Trigonal Nb6Re from first principles

Nb6Re was derived from Nb6W (R-3; itself a constructed crystal) by replacing W by Re.

How was it computed?
The geometry is from r2SCAN (VASP, 500 eV cutoff) under symmetry constraints. Values from PBEsol (VASP) and the machine-learned potential PET-OMAD-S follow a separate relaxation.

Computing times, on virtual CPUs of a shared Intel Xeon server
Method | k-points | One run
r2SCAN (VASP) | 12×12×12 | not given
r2SCAN (GPAW) | 12×12×12 | 22 min on 8 CPUs
PBEsol (VASP) | 12×12×12 | not given
TM (VASP) | 12×12×12 | not given
MS2 (VASP) | 12×12×12 | not given
PET-OMAD-S | n/a | under 1 s on 1 CPU
PBEsol+DMFT (w2dynamics) | 12×12×12 | not given
One run is the wall time to compute the 7-atom cell from scratch, at fixed geometry with those k-points, plus any analysis of its bands, orbitals and charges, which differs between methods. DMFT's k-points and times are for primitive cells, which can have fewer atoms, and one run covers its bands and all the iterations of its loop.

The density of states is a broadened average over interpolated bands, and can be 20% or more from the value at the Fermi level itself.

Where are the atoms?
The crystal is trigonal (R-3). Its primitive cell in extended XYZ format, in Å:
7
Lattice="0 0 2.8956 0 -6.9644 0.9652 6.0313 3.4822 0.9652" pbc="T T T"
Nb 2.541 0.506 0.956
Nb 3.49 -3.988 3.87
Nb 5.199 1.029 1.922
Nb 0.832 -4.511 2.904
Nb 4.322 -1.535 2.887
Nb 1.709 -1.947 1.939
Re 0 0 0

What does the calculation predict?
Property | r2SCAN | PBEsol | PET-OMAD-S
Formation energy (eV/atom) | −0.115 | −0.100 | −0.075
Volume per atom (Å³) | 17.38 | 16.92 | 17.02
Bulk modulus (GPa) | n/a | n/a | 172
Density of states at E_F (states/eV per atom) | 0.93 | 0.95 | n/a

It has no band gap in r2SCAN, and the states at the Fermi level are mainly Nb d. Dynamical mean-field theory (PBEsol+DMFT in w2dynamics; U = 3 eV and J = 0.48 eV on Nb d) describes the paramagnet at 600 K. Such results depend on U and J. The paramagnet is a Fermi liquid. It has a mass enhancement of 1.1 and no large unscreened d moment.

What is known of its stability?
At 0 K, PET-OMAD-S finds no imaginary vibration in a supercell of 28 atoms.